Relaxed structures from a DFT study of an adlayer of atomic Al on Rh(111)

They can include metastable forms and reference structures, such as a clean host or a free molecule. Learned potentials proposed many of the starting structures, and made any amorphous part.

A slab (AlRh64), relaxed in rev-vdW-DF2 with the first 32 atoms held:
65
Lattice="10.7803 0 0 -5.3901 9.336 0 0 0 22.5" pbc="T T F"
Rh 0 1.556 6
Rh 2.695 1.556 6
Rh 5.39 1.556 6
Rh 8.085 1.556 6
Rh -1.347 3.89 6
Rh 1.347 3.89 6
Rh 4.043 3.89 6
Rh 6.738 3.89 6
Rh -2.695 6.224 6
Rh 0 6.224 6
Rh 2.695 6.224 6
Rh 5.39 6.224 6
Rh -4.043 8.558 6
Rh -1.348 8.558 6
Rh 1.348 8.558 6
Rh 4.043 8.558 6
Rh 1.347 0.778 8.2
Rh 4.043 0.778 8.2
Rh 6.738 0.778 8.2
Rh 9.433 0.778 8.2
Rh 0 3.112 8.2
Rh 2.695 3.112 8.2
Rh 5.39 3.112 8.2
Rh 8.085 3.112 8.2
Rh -1.347 5.446 8.2
Rh 1.347 5.446 8.2
Rh 4.043 5.446 8.2
Rh 6.738 5.446 8.2
Rh -2.695 7.78 8.2
Rh 0 7.78 8.2
Rh 2.695 7.78 8.2
Rh 5.39 7.78 8.2
Rh 2.689 0.001 10.365
Rh 5.383 0.003 10.367
Rh 8.079 0.008 10.37
Rh 10.774 0.003 10.367
Rh 1.34 2.338 10.366
Rh 4.038 2.338 10.365
Rh 6.74 2.341 10.369
Rh 9.42 2.341 10.367
Rh -0.013 4.674 10.367
Rh 2.689 4.671 10.367
Rh 5.393 4.674 10.367
Rh 8.079 4.671 10.387
Rh -1.353 6.995 10.369
Rh 1.337 7.003 10.37
Rh 4.041 7.002 10.372
Rh 6.733 6.996 10.367
Rh -0.007 1.549 12.533
Rh 8.075 1.548 12.54
Rh 2.687 1.56 12.528
Rh 5.375 1.552 12.533
Rh 1.35 3.899 12.533
Rh 4.021 3.894 12.533
Rh 0.001 6.235 12.54
Rh 2.682 6.228 12.533
Rh 5.365 6.238 12.537
Rh -4.057 8.574 12.533
Rh -1.353 8.572 12.533
Rh 1.34 8.562 12.532
Rh 4.032 8.566 12.534
Rh -1.284 3.852 12.571
Rh 6.657 3.856 12.571
Rh -2.707 6.309 12.572
Al 8.079 4.671 14.349

A slab (AlRh64), relaxed in rev-vdW-DF2 with the first 32 atoms held:
65
Lattice="10.7803 0 0 -5.3901 9.336 0 0 0 22.5" pbc="T T F"
Rh 0 1.556 6
Rh 2.695 1.556 6
Rh 5.39 1.556 6
Rh 8.085 1.556 6
Rh -1.347 3.89 6
Rh 1.347 3.89 6
Rh 4.043 3.89 6
Rh 6.738 3.89 6
Rh -2.695 6.224 6
Rh 0 6.224 6
Rh 2.695 6.224 6
Rh 5.39 6.224 6
Rh -4.043 8.558 6
Rh -1.348 8.558 6
Rh 1.348 8.558 6
Rh 4.043 8.558 6
Rh 1.347 0.778 8.2
Rh 4.043 0.778 8.2
Rh 6.738 0.778 8.2
Rh 9.433 0.778 8.2
Rh 0 3.112 8.2
Rh 2.695 3.112 8.2
Rh 5.39 3.112 8.2
Rh 8.085 3.112 8.2
Rh -1.347 5.446 8.2
Rh 1.347 5.446 8.2
Rh 4.043 5.446 8.2
Rh 6.738 5.446 8.2
Rh -2.695 7.78 8.2
Rh 0 7.78 8.2
Rh 2.695 7.78 8.2
Rh 5.39 7.78 8.2
Rh -0.004 0.008 10.37
Rh 2.688 0.002 10.354
Rh 5.38 0.007 10.369
Rh 8.078 0.004 10.364
Rh -1.347 2.337 10.368
Rh 1.348 2.34 10.379
Rh 4.032 2.34 10.378
Rh 6.726 2.338 10.369
Rh -0.008 4.672 10.353
Rh 2.69 4.664 10.379
Rh 5.385 4.672 10.354
Rh 8.079 4.671 10.369
Rh -1.353 7.005 10.369
Rh 1.345 7 10.368
Rh 4.033 7.001 10.37
Rh 6.731 7.005 10.367
Rh -0.024 1.555 12.543
Rh 5.392 1.554 12.542
Rh 8.077 1.561 12.53
Rh -1.365 3.895 12.529
Rh 6.732 3.897 12.531
Rh -2.707 6.23 12.533
Rh -0.013 6.236 12.53
Rh 2.684 6.244 12.543
Rh 5.384 6.232 12.53
Rh -4.053 8.559 12.53
Rh -1.357 8.559 12.531
Rh 1.338 8.562 12.53
Rh 4.032 8.564 12.53
Rh 2.688 1.516 12.582
Rh 1.294 3.92 12.58
Rh 4.074 3.915 12.582
Al 2.677 3.122 14.408

A slab (Al4Rh64), relaxed in rev-vdW-DF2 with the first 32 atoms held:
68
Lattice="10.7803 0 0 -5.3901 9.336 0 0 0 22.5" pbc="T T F"
Rh 0 1.556 6
Rh 2.695 1.556 6
Rh 5.39 1.556 6
Rh 8.085 1.556 6
Rh -1.347 3.89 6
Rh 1.347 3.89 6
Rh 4.043 3.89 6
Rh 6.738 3.89 6
Rh -2.695 6.224 6
Rh 0 6.224 6
Rh 2.695 6.224 6
Rh 5.39 6.224 6
Rh -4.043 8.558 6
Rh -1.348 8.558 6
Rh 1.348 8.558 6
Rh 4.043 8.558 6
Rh 1.347 0.778 8.2
Rh 4.043 0.778 8.2
Rh 6.738 0.778 8.2
Rh 9.433 0.778 8.2
Rh 0 3.112 8.2
Rh 2.695 3.112 8.2
Rh 5.39 3.112 8.2
Rh 8.085 3.112 8.2
Rh -1.347 5.446 8.2
Rh 1.347 5.446 8.2
Rh 4.043 5.446 8.2
Rh 6.738 5.446 8.2
Rh -2.695 7.78 8.2
Rh 0 7.78 8.2
Rh 2.695 7.78 8.2
Rh 5.39 7.78 8.2
Rh 2.69 0.003 10.368
Rh 10.765 0.009 10.363
Rh -1.344 2.332 10.385
Rh 1.332 2.343 10.363
Rh 4.037 2.337 10.368
Rh 6.739 2.333 10.361
Rh -2.693 4.667 10.361
Rh 0.004 4.666 10.385
Rh 2.679 4.677 10.363
Rh 5.385 4.671 10.368
Rh -1.346 7.001 10.361
Rh 1.351 7 10.385
Rh 4.027 7.011 10.363
Rh 6.732 7.005 10.368
Rh 0.002 9.335 10.361
Rh 2.699 9.334 10.385
Rh 2.7 1.553 12.533
Rh 5.366 1.57 12.528
Rh 4.048 3.887 12.533
Rh 6.713 3.904 12.528
Rh -2.719 6.238 12.528
Rh 5.395 6.221 12.533
Rh -4.037 8.555 12.534
Rh -1.372 8.572 12.528
Rh 0.054 1.525 12.582
Rh 8.04 1.583 12.605
Rh -1.393 3.917 12.605
Rh 1.401 3.859 12.582
Rh 2.749 6.193 12.582
Rh -0.045 6.25 12.604
Rh 4.096 8.527 12.582
Rh 1.302 8.584 12.605
Al -1.316 2.316 14.494
Al 0.032 4.649 14.494
Al 1.379 6.983 14.494
Al 2.727 9.318 14.494

A slab (Al4Rh64), relaxed in rev-vdW-DF2 with the first 32 atoms held:
68
Lattice="10.7803 0 0 -5.3901 9.336 0 0 0 22.5" pbc="T T F"
Rh 0 1.556 6
Rh 2.695 1.556 6
Rh 5.39 1.556 6
Rh 8.085 1.556 6
Rh -1.347 3.89 6
Rh 1.347 3.89 6
Rh 4.043 3.89 6
Rh 6.738 3.89 6
Rh -2.695 6.224 6
Rh 0 6.224 6
Rh 2.695 6.224 6
Rh 5.39 6.224 6
Rh -4.043 8.558 6
Rh -1.348 8.558 6
Rh 1.348 8.558 6
Rh 4.043 8.558 6
Rh 1.347 0.778 8.2
Rh 4.043 0.778 8.2
Rh 6.738 0.778 8.2
Rh 9.433 0.778 8.2
Rh 0 3.112 8.2
Rh 2.695 3.112 8.2
Rh 5.39 3.112 8.2
Rh 8.085 3.112 8.2
Rh -1.347 5.446 8.2
Rh 1.347 5.446 8.2
Rh 4.043 5.446 8.2
Rh 6.738 5.446 8.2
Rh -2.695 7.78 8.2
Rh 0 7.78 8.2
Rh 2.695 7.78 8.2
Rh 5.39 7.78 8.2
Rh 2.694 0.004 10.37
Rh 5.392 0.004 10.375
Rh 8.083 0.001 10.376
Rh 10.763 0.005 10.37
Rh -1.341 2.344 10.371
Rh 1.333 2.342 10.369
Rh 4.03 2.341 10.357
Rh 6.735 2.331 10.375
Rh 0.005 4.665 10.386
Rh 2.681 4.676 10.368
Rh 5.387 4.667 10.37
Rh 8.084 4.663 10.366
Rh -1.344 7.005 10.366
Rh 1.342 6.991 10.371
Rh 4.029 7.014 10.37
Rh 6.734 7.004 10.37
Rh 2.701 1.553 12.534
Rh 4.049 3.887 12.534
Rh 6.711 3.917 12.537
Rh -2.719 6.238 12.533
Rh 5.39 6.227 12.532
Rh -4.045 8.556 12.532
Rh -1.385 8.568 12.537
Rh 0.049 1.524 12.589
Rh 5.357 1.575 12.605
Rh 8.063 1.554 12.58
Rh -1.393 3.912 12.606
Rh 1.402 3.858 12.581
Rh 2.747 6.198 12.589
Rh -0.041 6.252 12.606
Rh 4.068 8.543 12.55
Rh 1.339 8.577 12.579
Al 6.735 0.78 14.498
Al 9.414 2.245 14.47
Al 0.029 4.651 14.482
Al 1.415 7.063 14.471

A slab (Al4Rh64), relaxed in rev-vdW-DF2 with the first 32 atoms held:
68
Lattice="10.7803 0 0 -5.3901 9.336 0 0 0 22.5" pbc="T T F"
Rh 0 1.556 6
Rh 2.695 1.556 6
Rh 5.39 1.556 6
Rh 8.085 1.556 6
Rh -1.347 3.89 6
Rh 1.347 3.89 6
Rh 4.043 3.89 6
Rh 6.738 3.89 6
Rh -2.695 6.224 6
Rh 0 6.224 6
Rh 2.695 6.224 6
Rh 5.39 6.224 6
Rh -4.043 8.558 6
Rh -1.348 8.558 6
Rh 1.348 8.558 6
Rh 4.043 8.558 6
Rh 1.347 0.778 8.2
Rh 4.043 0.778 8.2
Rh 6.738 0.778 8.2
Rh 9.433 0.778 8.2
Rh 0 3.112 8.2
Rh 2.695 3.112 8.2
Rh 5.39 3.112 8.2
Rh 8.085 3.112 8.2
Rh -1.347 5.446 8.2
Rh 1.347 5.446 8.2
Rh 4.043 5.446 8.2
Rh 6.738 5.446 8.2
Rh -2.695 7.78 8.2
Rh 0 7.78 8.2
Rh 2.695 7.78 8.2
Rh 5.39 7.78 8.2
Rh 2.686 0.002 10.371
Rh 8.094 0.001 10.39
Rh 10.77 0.011 10.378
Rh 1.346 2.342 10.367
Rh 4.039 2.332 10.372
Rh 6.735 2.337 10.358
Rh 9.429 2.327 10.384
Rh 0.001 4.664 10.371
Rh 2.679 4.67 10.367
Rh 5.39 4.675 10.371
Rh 8.084 4.666 10.37
Rh -1.345 7.007 10.366
Rh 1.345 7.006 10.384
Rh 4.031 7.007 10.363
Rh 6.728 7.008 10.37
Rh -0.002 9.333 10.366
Rh 2.705 1.568 12.536
Rh 5.365 1.57 12.532
Rh 1.354 3.895 12.546
Rh 4.039 3.885 12.531
Rh 6.718 3.902 12.533
Rh -2.707 6.227 12.53
Rh 5.397 6.214 12.539
Rh -1.362 8.57 12.532
Rh 0.043 1.584 12.593
Rh 8.023 1.588 12.605
Rh -1.364 3.949 12.594
Rh -0.063 6.207 12.575
Rh 2.756 6.179 12.576
Rh -3.991 8.526 12.596
Rh 4.042 8.514 12.593
Rh 1.302 8.586 12.611
Al 1.319 6.892 14.424
Al 8.049 0.007 14.519
Al -1.34 2.43 14.463
Al -5.306 9.298 14.459

A slab (Al4Rh64), relaxed in rev-vdW-DF2 with the first 32 atoms held:
68
Lattice="10.7803 0 0 -5.3901 9.336 0 0 0 22.5" pbc="T T F"
Rh 0 1.556 6
Rh 2.695 1.556 6
Rh 5.39 1.556 6
Rh 8.085 1.556 6
Rh -1.347 3.89 6
Rh 1.347 3.89 6
Rh 4.043 3.89 6
Rh 6.738 3.89 6
Rh -2.695 6.224 6
Rh 0 6.224 6
Rh 2.695 6.224 6
Rh 5.39 6.224 6
Rh -4.043 8.558 6
Rh -1.348 8.558 6
Rh 1.348 8.558 6
Rh 4.043 8.558 6
Rh 1.347 0.778 8.2
Rh 4.043 0.778 8.2
Rh 6.738 0.778 8.2
Rh 9.433 0.778 8.2
Rh 0 3.112 8.2
Rh 2.695 3.112 8.2
Rh 5.39 3.112 8.2
Rh 8.085 3.112 8.2
Rh -1.347 5.446 8.2
Rh 1.347 5.446 8.2
Rh 4.043 5.446 8.2
Rh 6.738 5.446 8.2
Rh -2.695 7.78 8.2
Rh 0 7.78 8.2
Rh 2.695 7.78 8.2
Rh 5.39 7.78 8.2
Rh 0.005 0.002 10.378
Rh 2.684 0.002 10.378
Rh 5.38 0.005 10.369
Rh 8.087 0.004 10.37
Rh 1.345 2.324 10.379
Rh 4.042 2.337 10.363
Rh 6.736 2.336 10.378
Rh 9.429 2.337 10.363
Rh -2.698 4.672 10.371
Rh -0.004 4.665 10.37
Rh 2.692 4.663 10.369
Rh 5.388 4.672 10.372
Rh -1.363 7.011 10.369
Rh 1.343 7.005 10.366
Rh 4.051 7.011 10.37
Rh 6.735 7.001 10.375
Rh 5.398 1.564 12.539
Rh 8.062 1.566 12.539
Rh -1.365 3.896 12.536
Rh 4.043 3.896 12.536
Rh 6.729 3.882 12.542
Rh 0.005 6.228 12.532
Rh 2.677 6.226 12.529
Rh 1.34 8.559 12.532
Rh -0.058 1.588 12.598
Rh 2.737 1.585 12.595
Rh 1.34 3.954 12.593
Rh -2.643 6.19 12.582
Rh 5.327 6.193 12.583
Rh -4.049 8.548 12.587
Rh -1.293 8.532 12.6
Rh 3.974 8.54 12.595
Al 2.823 0.018 14.491
Al 10.645 0.007 14.49
Al 1.347 2.433 14.465
Al 6.73 6.826 14.455

A slab (Al6Rh64), relaxed in rev-vdW-DF2 with the first 32 atoms held:
70
Lattice="10.7803 0 0 -5.3901 9.336 0 0 0 22.5" pbc="T T F"
Rh 0 1.556 6
Rh 2.695 1.556 6
Rh 5.39 1.556 6
Rh 8.085 1.556 6
Rh -1.347 3.89 6
Rh 1.347 3.89 6
Rh 4.043 3.89 6
Rh 6.738 3.89 6
Rh -2.695 6.224 6
Rh 0 6.224 6
Rh 2.695 6.224 6
Rh 5.39 6.224 6
Rh -4.043 8.558 6
Rh -1.348 8.558 6
Rh 1.348 8.558 6
Rh 4.043 8.558 6
Rh 1.347 0.778 8.2
Rh 4.043 0.778 8.2
Rh 6.738 0.778 8.2
Rh 9.433 0.778 8.2
Rh 0 3.112 8.2
Rh 2.695 3.112 8.2
Rh 5.39 3.112 8.2
Rh 8.085 3.112 8.2
Rh -1.347 5.446 8.2
Rh 1.347 5.446 8.2
Rh 4.043 5.446 8.2
Rh 6.738 5.446 8.2
Rh -2.695 7.78 8.2
Rh 0 7.78 8.2
Rh 2.695 7.78 8.2
Rh 5.39 7.78 8.2
Rh -0.001 0.001 10.358
Rh 5.387 0.003 10.36
Rh 8.093 0 10.374
Rh -1.344 2.338 10.374
Rh 1.336 2.335 10.379
Rh 4.037 2.335 10.366
Rh 6.74 2.342 10.375
Rh -2.696 4.668 10.358
Rh -0.009 4.66 10.384
Rh 2.692 4.671 10.36
Rh 5.398 4.668 10.374
Rh -4.039 7.006 10.374
Rh -1.359 7.003 10.379
Rh 1.342 7.003 10.366
Rh 4.045 7.01 10.375
Rh -2.704 9.328 10.384
Rh 5.392 1.563 12.53
Rh 4.046 3.895 12.529
Rh 6.712 3.887 12.545
Rh 2.697 6.231 12.53
Rh 1.351 8.563 12.529
Rh 4.017 8.555 12.545
Rh -0.015 1.524 12.591
Rh 8.021 1.53 12.589
Rh 2.73 1.576 12.626
Rh -1.393 3.906 12.594
Rh 1.389 3.914 12.61
Rh -2.71 6.192 12.591
Rh 0.034 6.244 12.626
Rh 5.326 6.199 12.589
Rh -4.088 8.574 12.594
Rh -1.306 8.582 12.61
Al 2.721 0.013 14.539
Al 1.371 2.342 14.538
Al 9.323 2.274 14.466
Al 0.026 4.681 14.539
Al 6.628 6.942 14.466
Al -1.325 7.01 14.538

A slab (Al6Rh64), relaxed in rev-vdW-DF2 with the first 32 atoms held:
70
Lattice="10.7803 0 0 -5.3901 9.336 0 0 0 22.5" pbc="T T F"
Rh 0 1.556 6
Rh 2.695 1.556 6
Rh 5.39 1.556 6
Rh 8.085 1.556 6
Rh -1.347 3.89 6
Rh 1.347 3.89 6
Rh 4.043 3.89 6
Rh 6.738 3.89 6
Rh -2.695 6.224 6
Rh 0 6.224 6
Rh 2.695 6.224 6
Rh 5.39 6.224 6
Rh -4.043 8.558 6
Rh -1.348 8.558 6
Rh 1.348 8.558 6
Rh 4.043 8.558 6
Rh 1.347 0.778 8.2
Rh 4.043 0.778 8.2
Rh 6.738 0.778 8.2
Rh 9.433 0.778 8.2
Rh 0 3.112 8.2
Rh 2.695 3.112 8.2
Rh 5.39 3.112 8.2
Rh 8.085 3.112 8.2
Rh -1.347 5.446 8.2
Rh 1.347 5.446 8.2
Rh 4.043 5.446 8.2
Rh 6.738 5.446 8.2
Rh -2.695 7.78 8.2
Rh 0 7.78 8.2
Rh 2.695 7.78 8.2
Rh 5.39 7.78 8.2
Rh 2.696 0.007 10.368
Rh 5.386 0 10.367
Rh 8.083 0.003 10.371
Rh 10.77 0.001 10.366
Rh -1.331 2.347 10.375
Rh 1.343 2.342 10.38
Rh 4.025 2.346 10.368
Rh 6.739 2.337 10.37
Rh 0.003 4.663 10.387
Rh 2.686 4.665 10.372
Rh 5.388 4.658 10.371
Rh 8.08 4.664 10.365
Rh -1.343 7.003 10.366
Rh 1.347 6.986 10.372
Rh 4.03 7.008 10.369
Rh 6.736 7.003 10.372
Rh 6.722 3.925 12.545
Rh -2.72 6.239 12.533
Rh 5.388 6.23 12.534
Rh -4.048 8.542 12.536
Rh -1.384 8.549 12.534
Rh 4.063 8.539 12.541
Rh -0.005 1.51 12.62
Rh 2.699 1.519 12.622
Rh 5.401 1.55 12.573
Rh 8.069 1.551 12.588
Rh -1.402 3.919 12.619
Rh 1.367 3.912 12.591
Rh 4.05 3.937 12.604
Rh 2.741 6.216 12.602
Rh -0.04 6.258 12.618
Rh 1.342 8.581 12.576
Al 6.731 0.784 14.531
Al 1.373 2.306 14.527
Al 4.164 2.336 14.496
Al 9.337 2.284 14.52
Al -0.031 4.72 14.528
Al 1.407 7.104 14.491

A slab (Al6Rh64), relaxed in rev-vdW-DF2 with the first 32 atoms held:
70
Lattice="10.7803 0 0 -5.3901 9.336 0 0 0 22.5" pbc="T T F"
Rh 0 1.556 6
Rh 2.695 1.556 6
Rh 5.39 1.556 6
Rh 8.085 1.556 6
Rh -1.347 3.89 6
Rh 1.347 3.89 6
Rh 4.043 3.89 6
Rh 6.738 3.89 6
Rh -2.695 6.224 6
Rh 0 6.224 6
Rh 2.695 6.224 6
Rh 5.39 6.224 6
Rh -4.043 8.558 6
Rh -1.348 8.558 6
Rh 1.348 8.558 6
Rh 4.043 8.558 6
Rh 1.347 0.778 8.2
Rh 4.043 0.778 8.2
Rh 6.738 0.778 8.2
Rh 9.433 0.778 8.2
Rh 0 3.112 8.2
Rh 2.695 3.112 8.2
Rh 5.39 3.112 8.2
Rh 8.085 3.112 8.2
Rh -1.347 5.446 8.2
Rh 1.347 5.446 8.2
Rh 4.043 5.446 8.2
Rh 6.738 5.446 8.2
Rh -2.695 7.78 8.2
Rh 0 7.78 8.2
Rh 2.695 7.78 8.2
Rh 5.39 7.78 8.2
Rh 2.687 0.003 10.37
Rh 5.386 0.001 10.363
Rh 8.086 -0.001 10.375
Rh 10.775 0.002 10.373
Rh -1.343 2.326 10.38
Rh 1.339 2.339 10.364
Rh 4.037 2.337 10.375
Rh 6.735 2.337 10.363
Rh -2.697 4.671 10.363
Rh 0.003 4.666 10.383
Rh 2.686 4.673 10.364
Rh 5.383 4.673 10.37
Rh -1.351 7.002 10.363
Rh 1.356 7.002 10.38
Rh 4.038 7.006 10.373
Rh 6.724 7.01 10.371
Rh 2.708 1.56 12.542
Rh 5.366 1.57 12.536
Rh 4.046 3.876 12.542
Rh 6.718 3.897 12.532
Rh -2.706 6.23 12.529
Rh -1.364 8.571 12.532
Rh 0.032 1.578 12.6
Rh 8.03 1.59 12.609
Rh -1.394 3.913 12.611
Rh 1.399 3.86 12.583
Rh 2.692 6.185 12.6
Rh 5.438 6.19 12.591
Rh -0.043 6.252 12.611
Rh -3.99 8.533 12.591
Rh 1.291 8.588 12.609
Rh 4.045 8.557 12.596
Al 0.157 0.014 14.498
Al 7.99 0.055 14.546
Al 9.402 2.363 14.541
Al 0.025 4.653 14.499
Al 4.109 6.859 14.498
Al 1.307 7.014 14.541

A slab (Al6Rh64), relaxed in rev-vdW-DF2 with the first 32 atoms held:
70
Lattice="10.7803 0 0 -5.3901 9.336 0 0 0 22.5" pbc="T T F"
Rh 0 1.556 6
Rh 2.695 1.556 6
Rh 5.39 1.556 6
Rh 8.085 1.556 6
Rh -1.347 3.89 6
Rh 1.347 3.89 6
Rh 4.043 3.89 6
Rh 6.738 3.89 6
Rh -2.695 6.224 6
Rh 0 6.224 6
Rh 2.695 6.224 6
Rh 5.39 6.224 6
Rh -4.043 8.558 6
Rh -1.348 8.558 6
Rh 1.348 8.558 6
Rh 4.043 8.558 6
Rh 1.347 0.778 8.2
Rh 4.043 0.778 8.2
Rh 6.738 0.778 8.2
Rh 9.433 0.778 8.2
Rh 0 3.112 8.2
Rh 2.695 3.112 8.2
Rh 5.39 3.112 8.2
Rh 8.085 3.112 8.2
Rh -1.347 5.446 8.2
Rh 1.347 5.446 8.2
Rh 4.043 5.446 8.2
Rh 6.738 5.446 8.2
Rh -2.695 7.78 8.2
Rh 0 7.78 8.2
Rh 2.695 7.78 8.2
Rh 5.39 7.78 8.2
Rh 2.688 0.005 10.371
Rh 5.389 0 10.366
Rh 8.093 0 10.382
Rh 10.773 0.003 10.372
Rh 1.341 2.339 10.362
Rh 4.037 2.33 10.36
Rh 6.732 2.34 10.362
Rh 9.436 2.325 10.383
Rh 0.009 4.665 10.386
Rh 2.69 4.67 10.366
Rh 5.383 4.678 10.389
Rh 8.081 4.67 10.366
Rh -1.35 7.001 10.363
Rh 1.342 7.006 10.359
Rh 4.046 7.001 10.365
Rh 6.731 7.008 10.363
Rh 2.71 1.557 12.537
Rh 5.369 1.564 12.529
Rh 6.723 3.899 12.54
Rh -2.711 6.229 12.528
Rh 2.697 6.218 12.539
Rh -1.362 8.57 12.531
Rh 0.038 1.574 12.596
Rh 8.026 1.587 12.613
Rh -1.392 3.917 12.609
Rh 1.393 3.854 12.599
Rh 4.05 3.854 12.595
Rh 5.415 6.227 12.617
Rh -0.039 6.255 12.613
Rh -3.984 8.527 12.584
Rh 4.04 8.534 12.59
Rh 1.299 8.577 12.627
Al 8.044 0.019 14.538
Al 9.41 2.36 14.525
Al 0.011 4.661 14.506
Al 3.95 5.442 14.469
Al 1.408 6.957 14.533
Al -5.296 9.263 14.457

A slab (Al8Rh64), relaxed in rev-vdW-DF2 with the first 32 atoms held:
72
Lattice="10.7803 0 0 -5.3901 9.336 0 0 0 22.5" pbc="T T F"
Rh 0 1.556 6
Rh 2.695 1.556 6
Rh 5.39 1.556 6
Rh 8.085 1.556 6
Rh -1.347 3.89 6
Rh 1.347 3.89 6
Rh 4.043 3.89 6
Rh 6.738 3.89 6
Rh -2.695 6.224 6
Rh 0 6.224 6
Rh 2.695 6.224 6
Rh 5.39 6.224 6
Rh -4.043 8.558 6
Rh -1.348 8.558 6
Rh 1.348 8.558 6
Rh 4.043 8.558 6
Rh 1.347 0.778 8.2
Rh 4.043 0.778 8.2
Rh 6.738 0.778 8.2
Rh 9.433 0.778 8.2
Rh 0 3.112 8.2
Rh 2.695 3.112 8.2
Rh 5.39 3.112 8.2
Rh 8.085 3.112 8.2
Rh -1.347 5.446 8.2
Rh 1.347 5.446 8.2
Rh 4.043 5.446 8.2
Rh 6.738 5.446 8.2
Rh -2.695 7.78 8.2
Rh 0 7.78 8.2
Rh 2.695 7.78 8.2
Rh 5.39 7.78 8.2
Rh 2.688 0 10.373
Rh 8.085 0.003 10.364
Rh -1.345 2.335 10.372
Rh 1.339 2.333 10.37
Rh 4.04 2.341 10.364
Rh 6.741 2.34 10.374
Rh -0.007 4.664 10.374
Rh 2.695 4.676 10.369
Rh 5.39 4.662 10.367
Rh 8.082 4.67 10.36
Rh -1.358 7.004 10.377
Rh 1.348 7.005 10.37
Rh 4.043 7.003 10.38
Rh 6.731 7.009 10.374
Rh 0.004 9.334 10.363
Rh 5.384 9.33 10.376
Rh 5.391 1.568 12.534
Rh 4.052 3.886 12.539
Rh 1.336 8.576 12.536
Rh 8.022 1.543 12.594
Rh -0.019 1.565 12.615
Rh 2.734 1.581 12.605
Rh -1.381 3.915 12.589
Rh 1.383 3.907 12.598
Rh 6.719 3.885 12.55
Rh -2.702 6.201 12.598
Rh 0.02 6.246 12.619
Rh 2.66 6.21 12.595
Rh 5.381 6.178 12.601
Rh -4.05 8.563 12.61
Rh -1.31 8.583 12.612
Rh 3.992 8.576 12.6
Al 9.208 2.418 14.519
Al 0.068 4.707 14.549
Al 6.722 6.843 14.548
Al 3.939 6.928 14.494
Al 10.682 0.001 14.574
Al 2.804 0.07 14.563
Al 1.463 2.407 14.566
Al -1.3 7.027 14.558

A slab (Al8Rh64), relaxed in rev-vdW-DF2 with the first 32 atoms held:
72
Lattice="10.7803 0 0 -5.3901 9.336 0 0 0 22.5" pbc="T T F"
Rh 0 1.556 6
Rh 2.695 1.556 6
Rh 5.39 1.556 6
Rh 8.085 1.556 6
Rh -1.347 3.89 6
Rh 1.347 3.89 6
Rh 4.043 3.89 6
Rh 6.738 3.89 6
Rh -2.695 6.224 6
Rh 0 6.224 6
Rh 2.695 6.224 6
Rh 5.39 6.224 6
Rh -4.043 8.558 6
Rh -1.348 8.558 6
Rh 1.348 8.558 6
Rh 4.043 8.558 6
Rh 1.347 0.778 8.2
Rh 4.043 0.778 8.2
Rh 6.738 0.778 8.2
Rh 9.433 0.778 8.2
Rh 0 3.112 8.2
Rh 2.695 3.112 8.2
Rh 5.39 3.112 8.2
Rh 8.085 3.112 8.2
Rh -1.347 5.446 8.2
Rh 1.347 5.446 8.2
Rh 4.043 5.446 8.2
Rh 6.738 5.446 8.2
Rh -2.695 7.78 8.2
Rh 0 7.78 8.2
Rh 2.695 7.78 8.2
Rh 5.39 7.78 8.2
Rh 1.348 2.339 10.375
Rh 4.041 2.335 10.354
Rh 6.738 2.339 10.375
Rh 9.431 2.335 10.354
Rh 0.005 4.665 10.378
Rh 2.691 4.665 10.375
Rh 5.395 4.665 10.378
Rh 8.081 4.665 10.375
Rh -1.347 7.007 10.375
Rh 1.346 7.003 10.354
Rh 4.043 7.007 10.375
Rh 6.736 7.003 10.354
Rh -2.69 9.333 10.378
Rh -0.005 9.333 10.374
Rh 2.7 9.333 10.377
Rh 5.386 9.333 10.375
Rh 1.342 3.893 12.546
Rh 6.732 3.893 12.546
Rh -1.353 8.561 12.546
Rh 4.037 8.562 12.546
Rh 0 1.556 12.611
Rh 2.684 1.555 12.606
Rh 5.39 1.556 12.611
Rh 8.074 1.555 12.607
Rh -1.352 3.9 12.606
Rh 4.038 3.9 12.608
Rh -2.695 6.224 12.611
Rh -0.011 6.223 12.608
Rh 2.695 6.224 12.611
Rh 5.379 6.223 12.606
Rh -4.048 8.568 12.607
Rh 1.343 8.568 12.606
Al 1.339 0.784 14.543
Al 6.729 0.781 14.544
Al 4.035 2.336 14.523
Al 9.426 2.339 14.523
Al -1.358 5.45 14.543
Al 4.035 5.453 14.543
Al 1.343 7.008 14.523
Al 6.731 7.005 14.523
